Relaxed structures: amorphous Si oxynitride with 26% N

A learned potential made each cell by melting and quenching, and DFT then relaxed it at 0 K.

A cell of the glass, with its volume free (N16O46Si35), relaxed in r2SCAN+rVV10:
97
Lattice="10.8142 0 0 0 10.8142 0 0 0 10.8142" pbc="T T T"
O 8.594 9.865 0.277
Si 8.56 6.932 0.398
N 10.232 7.485 0.391
O 5.095 9.79 0.475
O 8.538 2.842 0.611
O 3.663 6.549 0.629
Si 9.947 10.679 0.677
O 3.631 3.22 0.82
O 6.382 1.171 0.882
O 10.337 4.645 0.906
Si 1.96 0.026 1.052
Si 2.041 3.094 1.124
N 0.545 9.878 1.215
O 1.605 1.561 1.455
Si 0.28 8.265 1.72
O 9.488 0.776 1.881
O 8.078 6.862 1.946
O 1.696 7.542 1.95
Si 4.626 9.697 2.047
O 3.176 10.447 2.022
Si 8.799 2.196 2.099
Si 3.246 7.029 2.137
N 1.605 4.2 2.402
Si 6.132 1.179 2.489
Si 10.713 4.383 2.462
N 4.378 8.182 2.663
O 9.905 3.036 2.905
O 5.806 10.45 2.91
O 4.786 1.927 2.975
O 7.478 1.919 3.014
O 10.213 8.415 3.085
Si 8.434 6.075 3.321
O 7.543 4.692 3.535
N 10.077 5.549 3.543
N 3.393 6.176 3.635
Si 2.483 4.733 3.865
O 3.14 3.356 4.392
Si 4.143 7.857 4.368
Si 4.297 2.255 4.499
N 8.26 7.246 4.548
Si 9.71 8.173 4.608
Si 6.898 4.194 4.95
O 1.374 4.997 5.032
O 5.624 7.862 5.083
N 5.662 2.994 5.151
Si 10.749 5.681 5.155
N 3.25 8.973 5.203
O 3.731 0.972 5.384
O 10.802 7.288 5.44
O 9.452 9.541 5.413
O 6.442 5.603 5.605
Si 6.938 7.129 5.622
Si 3.742 10.24 6.113
O 7.678 3.507 6.276
O 9.975 4.967 6.425
O 7.701 0.149 6.65
Si 6.174 3.008 6.783
Si 9.131 10.252 6.811
O 5.2 10.154 6.881
O 7.529 7.623 7.088
N 10.639 0.21 7.284
Si 1.378 0.763 7.354
O 5.299 4.138 7.515
Si 6.369 0.159 7.602
N 2.634 10.506 7.564
O 6.018 1.724 7.696
O 1.445 2.222 7.903
Si 10.274 4.994 8.035
O 1.05 4.681 8.18
N 9.004 9.528 8.383
O 7.093 5.595 8.499
Si 8.056 6.901 8.486
N 9.833 6.567 8.61
Si 5.618 5.024 8.812
Si 10.475 10.196 8.843
Si 1.762 3.456 8.937
O 3.353 3.494 9.042
O 4.412 6.099 9.016
O 9.589 3.912 9.106
N 0.792 8.956 9.091
Si 2.405 9.606 9.074
N 6.617 10.488 9.247
O 3.465 8.434 9.37
Si 0.231 7.384 9.644
Si 7.882 9.422 9.684
O 1.683 6.601 9.76
Si 3.303 6.889 9.894
N 7.679 7.76 9.945
O 10.385 0.506 10.03
O 4.617 1.401 9.953
O 5.652 3.97 10.078
Si 4.371 2.985 10.208
O 2.419 10.715 10.282
Si 5.657 0.298 10.526
O 1.282 3.285 10.473
Si 9.181 4.133 10.686
O 8.214 5.409 10.743

A cell of the glass, with its volume free (N16O46Si35), relaxed in r2SCAN+rVV10:
97
Lattice="10.8657 0 0 0 10.8657 0 0 0 10.8657" pbc="T T T"
O 3.535 2.123 0.084
Si 10.35 0.343 0.175
Si 3.972 4.853 0.245
Si 5.209 2.226 0.367
O 0.052 5.08 0.461
Si 6.468 10.225 0.457
N 5.281 8.994 0.579
O 8.42 4.017 0.706
Si 1.141 6.278 0.694
Si 4.093 10.259 0.767
N 5.348 0.595 0.891
N 5.036 3.788 1.137
Si 5.405 7.352 1.09
N 2.621 5.483 1.194
Si 9.771 4.495 1.42
O 6.976 6.91 1.467
O 7.704 10.047 1.496
O 9.962 0.714 1.724
O 0.716 7.259 1.921
O 3.204 10.143 2.104
O 10.427 3.276 2.306
O 9.216 5.659 2.369
N 4.483 7.146 2.617
Si 7.688 6.095 2.688
Si 9.785 1.894 2.784
Si 5.385 4.006 2.768
Si 3.292 5.893 2.784
O 6.709 4.88 3.119
Si 7.463 9.866 3.089
O 5.631 2.513 3.298
O 6.442 8.673 3.292
O 8.317 2.191 3.403
O 4.054 4.627 3.448
Si 1.064 7.468 3.483
O 6.708 0.256 3.747
O 1.678 8.925 3.747
Si 2.95 9.921 3.679
O 2.151 6.327 3.846
N 8.977 9.561 3.865
O 8.024 6.945 4.026
Si 5.153 7.988 3.991
O 10.624 1.111 4.07
Si 6.838 1.816 4.069
O 2.367 0.452 4.308
O 10.619 7.316 4.376
Si 9.157 7.936 4.545
N 4.278 9.357 4.564
Si 9.669 10.717 4.88
Si 1.083 0.78 5.179
O 5.584 7.208 5.345
O 8.676 0.811 5.664
N 6.543 2.237 5.726
N 0.137 10.368 5.88
Si 5.034 9.885 6.05
O 1.295 2.018 6.147
O 8.968 8.248 6.094
O 4.511 0.535 6.194
O 6.712 9.815 6.174
Si 5.068 2.003 6.615
Si 7.993 1.973 6.568
O 8.953 3.27 6.56
O 3.916 3.194 6.693
Si 5.489 7.361 7.025
Si 7.854 8.988 7.034
O 4.657 8.805 7.189
Si 10.527 10.226 7.56
N 4.819 6.076 7.706
Si 0.984 2.158 7.755
Si 9.57 4.074 7.84
O 9.213 5.647 7.759
N 7.11 7.67 7.795
O 8.917 9.995 7.777
O 0.26 3.604 7.926
O 7.717 1.412 8.013
O 0.068 0.843 8.129
O 5.124 1.973 8.271
Si 3.821 3.031 8.374
O 0.328 9.002 8.385
N 2.389 2.06 8.695
Si 8.127 6.549 8.656
O 8.89 3.492 9.177
Si 5.272 5.643 9.193
N 7.051 5.375 9.435
N 4.143 4.266 9.497
O 9.199 7.492 9.546
Si 7.671 1.18 9.596
Si 10.619 8.305 9.765
O 7.026 10.568 9.848
Si 7.645 3.918 10.143
O 9.173 1.05 10.204
Si 2.437 1.193 10.19
N 6.725 2.45 10.341
O 0.924 7.276 10.278
O 3.086 10.553 10.37
O 0.928 1.074 10.797
N 4.816 6.314 10.757
O 10.415 9.598 10.779

A cell of the glass, with its volume free (N16O46Si35), relaxed in r2SCAN+rVV10:
97
Lattice="10.9774 0 0 0 10.9774 0 0 0 10.9774" pbc="T T T"
Si 5.25 7.126 0.034
O 4.149 3.025 0.122
O 10.066 9.311 0.248
Si 7.137 10.852 0.226
Si 10.16 10.892 0.234
N 6.418 1.453 0.286
N 8.672 0.595 0.401
Si 2.61 5.832 0.355
O 4.733 8.642 0.462
O 10.815 2.77 0.593
Si 7.962 2.132 0.662
N 2.147 7.443 0.937
Si 1.965 10.97 1.191
O 2.374 4.534 1.306
Si 3.15 3.08 1.397
N 2.087 1.713 1.489
N 6.208 7.079 1.499
O 6.915 9.889 1.495
N 0.216 0.119 1.683
Si 5.811 8.759 1.717
Si 0.368 1.973 1.948
O 8.136 2.556 2.184
O 2.649 9.908 2.219
O 6.172 4.532 2.354
Si 7.005 5.93 2.424
Si 2.148 8.337 2.474
O 3.987 3.131 2.762
O 0.578 8.633 2.862
O 5.154 9.22 3.075
Si 10.794 10.026 3.184
N 10.586 2.318 3.335
N 8.327 6.18 3.28
Si 5.365 3.595 3.436
O 9.171 9.958 3.367
Si 8.961 2.43 3.619
N 3.03 7.764 3.873
O 6.017 2.234 3.986
O 8.336 3.688 4.417
Si 4.537 8.515 4.36
N 8.263 1.168 4.731
O 5.124 4.567 4.688
Si 8.577 5.257 4.656
O 5.586 7.372 4.822
N 10.959 10.645 4.808
Si 9.171 10.718 4.869
O 0.869 7.044 5.331
Si 2.448 6.954 5.3
Si 6.725 1.712 5.357
O 10.029 5.255 5.399
O 4.452 9.679 5.446
O 2.904 5.427 5.578
O 2.519 0.412 5.814
O 7.533 5.761 5.805
Si 4.33 4.838 6.067
Si 6.346 6.766 6.137
O 8.579 9.937 6.16
Si 1.004 10.847 6.162
Si 10.695 6.413 6.262
N 5.326 1.014 6.36
O 9.632 7.597 6.434
Si 4.009 10.91 6.382
O 6.833 2.865 6.561
O 3.101 7.755 6.566
O 4.197 3.491 6.941
O 5.201 5.921 6.921
O 6.99 8.015 6.953
Si 8.535 8.579 7.038
O 1.196 9.455 7.073
O 0.202 0.885 7.17
Si 5.421 2.467 7.298
O 0.319 5.896 7.691
Si 2.605 8.824 7.662
N 3.578 10.219 7.962
Si 0.443 1.358 8.695
N 8.751 8.656 8.705
O 5.477 2.384 8.895
O 2.05 1.301 8.984
O 10.725 2.793 8.954
O 2.59 8.061 9.098
Si 0.438 5.975 9.305
Si 2.977 0.006 9.403
O 6.075 7.319 9.615
Si 7.347 8.338 9.668
O 10.759 0.358 9.783
O 1.866 5.515 9.917
N 0.235 7.579 9.865
O 6.816 9.87 9.949
O 10.29 5.058 10.048
Si 9.689 8.214 10.101
O 4.19 0.554 10.307
Si 10.088 3.476 10.293
Si 5.07 1.911 10.38
Si 1.709 8.374 10.453
O 8.497 3.243 10.568
N 2.048 10.092 10.628
O 8.335 7.575 10.782
O 4.186 5.945 10.932

A cell of the glass, with its volume free (N16O46Si35), relaxed in r2SCAN+rVV10:
97
Lattice="11.4519 0 0 0 11.4519 0 0 0 11.4519" pbc="T T T"
Si 0.759 3.442 0.09
Si 0.607 7.841 0.124
O 0.296 9.394 0.384
N 7.483 6.797 0.489
O 10.785 0.348 0.624
O 10.809 2.999 0.707
O 8.542 1.85 0.904
O 4.157 4.316 0.871
N 4.68 6.906 0.983
Si 9.116 6.934 1.129
O 1.869 7.498 1.131
Si 3.172 0.422 1.188
O 1.671 4.072 1.245
Si 10.112 1.671 1.288
O 6.074 9.2 1.253
Si 6.24 7.576 1.386
Si 0.266 10.681 1.361
O 1.788 11.163 1.612
O 3.158 1.95 1.673
Si 3.093 3.528 1.769
O 4.471 11.243 1.844
O 9.329 5.531 1.931
Si 3.319 7.479 1.939
O 9.066 8.173 2.184
Si 5.143 9.912 2.406
O 3.87 8.858 2.602
O 11.034 10.406 2.805
N 10.485 1.597 2.969
O 6.695 7.468 2.978
O 7.045 4.909 3.221
O 2.984 6.488 3.18
O 8.496 11.186 3.219
O 3.367 3.859 3.319
O 0.216 4.359 3.433
Si 8.696 5.152 3.373
Si 10.055 0.011 3.591
Si 8.17 7.916 3.555
O 5.987 10.341 3.705
Si 10.702 3.038 3.849
O 9.243 3.757 3.919
Si 3.309 5.246 4.133
N 8.953 6.584 4.318
Si 7.444 10.643 4.418
Si 6.208 4.642 4.56
O 8.071 9.093 4.605
O 4.819 5.408 4.739
Si 0.606 4.623 5.019
O 10.299 11.382 5.173
O 2.146 5.092 5.25
N 0.038 3.035 5.39
N 6.927 3.738 5.628
O 11.122 5.729 5.741
Si 9.877 6.779 5.749
N 7.59 0.058 5.802
O 10.541 8.171 6.27
Si 9.122 0.066 6.382
O 0.998 0.937 6.659
Si 11.326 2.09 6.777
O 8.763 6.351 6.858
N 9.749 1.492 7.142
N 3.198 10.392 7.085
Si 6.898 3.487 7.219
O 9.558 10.337 7.444
Si 1.865 11.351 7.54
Si 2.354 9.108 7.613
Si 10.65 9.188 7.58
N 0.802 9.781 7.835
N 8.435 3.864 7.959
N 5.666 3.193 8.165
N 11.202 3.179 8.19
Si 8.825 5.466 8.167
O 2.844 7.673 8.151
O 1.572 5.426 8.343
Si 9.534 2.59 8.39
O 2.311 0.905 8.741
O 10.451 5.705 8.76
Si 0.285 4.604 8.878
O 10.198 8.312 8.902
Si 2.26 6.605 9.249
N 8.27 6.354 9.507
O 9.056 2.066 9.838
Si 5.461 3.287 9.789
Si 9.836 7.056 9.798
Si 2.815 1.583 10.091
O 3.923 2.768 10.064
O 1.155 7.458 10.088
O 3.295 5.971 10.286
N 5.771 4.983 10.421
O 0.445 4.606 10.477
O 6.487 2.353 10.69
Si 7.35 5.56 10.741
O 1.486 2.227 10.784
O 3.328 0.371 11.034
Si 8.047 2.615 11.015
O 8.242 4.233 11.12
Si 4.472 5.575 11.351
N 10.397 7.128 11.417

A cell of the glass, with its volume free (N18O49Si38), relaxed in r2SCAN+rVV10:
105
Lattice="11.2384 0 0 0 11.2384 0 0 0 11.2384" pbc="T T T"
O 1.254 4.8 0.13
Si 6.743 7.233 0.489
Si 0.871 7.604 0.596
O 5.348 6.425 0.769
O 9.892 2.262 0.943
Si 4.55 5.019 1.093
O 7.904 6.341 1.142
O 1.559 9.015 1.092
O 6.813 8.693 1.278
O 7.251 2.423 1.44
Si 3.179 9.147 1.382
N 8.119 11.18 1.396
Si 8.556 1.563 1.82
Si 1.416 5.006 1.78
O 3.489 10.659 1.805
N 3.099 5.471 1.969
N 0.663 6.649 2.018
O 5.424 4.12 2.108
O 9.539 4.624 2.087
O 4.81 1.608 2.257
Si 7.278 9.911 2.27
Si 10.426 3.32 2.428
Si 6.007 2.688 2.478
Si 8.575 5.823 2.481
N 0.763 3.682 2.553
O 3.633 8.146 2.561
Si 4.555 0.121 2.791
O 5.929 10.537 2.875
Si 3.517 6.639 3.166
N 9.352 2.182 3.251
N 9.335 7.122 3.306
Si 11.032 7.219 3.413
O 7.456 5.232 3.507
O 8.186 9.489 3.549
O 4.916 6.115 3.74
N 6.673 2.532 4.03
O 0.183 8.742 4.046
O 3.957 0.083 4.288
Si 8.359 8.086 4.346
Si 6.346 6.002 4.378
O 2.639 6.803 4.508
O 6.853 7.51 4.535
Si 8.265 2.106 4.603
O 0.155 6.187 4.633
O 8.549 0.6 5.187
Si 1.426 6.632 5.52
Si 6.37 3.24 5.611
Si 0.483 9.339 5.58
Si 3.505 10.655 5.645
O 6.251 5.027 5.747
N 1.727 10.549 5.781
O 8.016 3.053 5.935
O 8.864 8.07 5.875
O 4.155 9.234 6.021
O 1.084 7.998 6.336
N 5.064 2.716 6.354
Si 9.292 0.084 6.536
N 10.402 9.98 6.451
O 1.681 5.448 6.575
O 5.018 6.96 6.826
N 3.551 0.513 7.016
O 10.019 1.437 7.089
Si 1.937 0.276 7.151
Si 9.171 8.945 7.215
O 1.042 2.987 7.28
O 10.266 4.488 7.327
Si 0.663 4.563 7.39
Si 5.962 5.739 7.392
Si 4.672 8.435 7.35
N 8.236 10.398 7.546
Si 4.744 1.708 7.58
O 7.399 6.451 7.638
O 6.005 0.724 7.956
Si 11.172 2.027 8.033
O 5.878 9.272 8.002
N 0.954 0.689 8.395
Si 6.734 10.603 8.37
O 3.538 8.258 8.505
N 5.531 4.791 8.596
N 9.297 7.942 8.616
O 4.132 2.447 8.924
Si 10.016 4.478 9.001
O 0.47 5.219 8.963
O 2.852 4.815 9.118
Si 8.145 6.641 9.072
N 10.551 2.834 9.428
Si 4.314 4.036 9.358
O 11.006 9.764 9.413
N 8.884 5.315 9.735
Si 0.863 10.878 9.744
O 2.231 10.045 9.818
Si 1.754 5.534 10.026
Si 2.915 8.534 9.953
Si 9.988 8.66 9.991
O 6.865 10.678 10.008
O 7.092 7.355 10.152
O 9.024 0.829 10.275
N 1.921 7.186 10.462
Si 10.315 1.709 10.676
O 0.34 0.682 10.889
O 8.949 9.455 10.909
Si 8.171 10.845 10.932
O 4.327 4.13 11.011
O 10.677 7.711 11.1
O 3.926 8.788 11.208
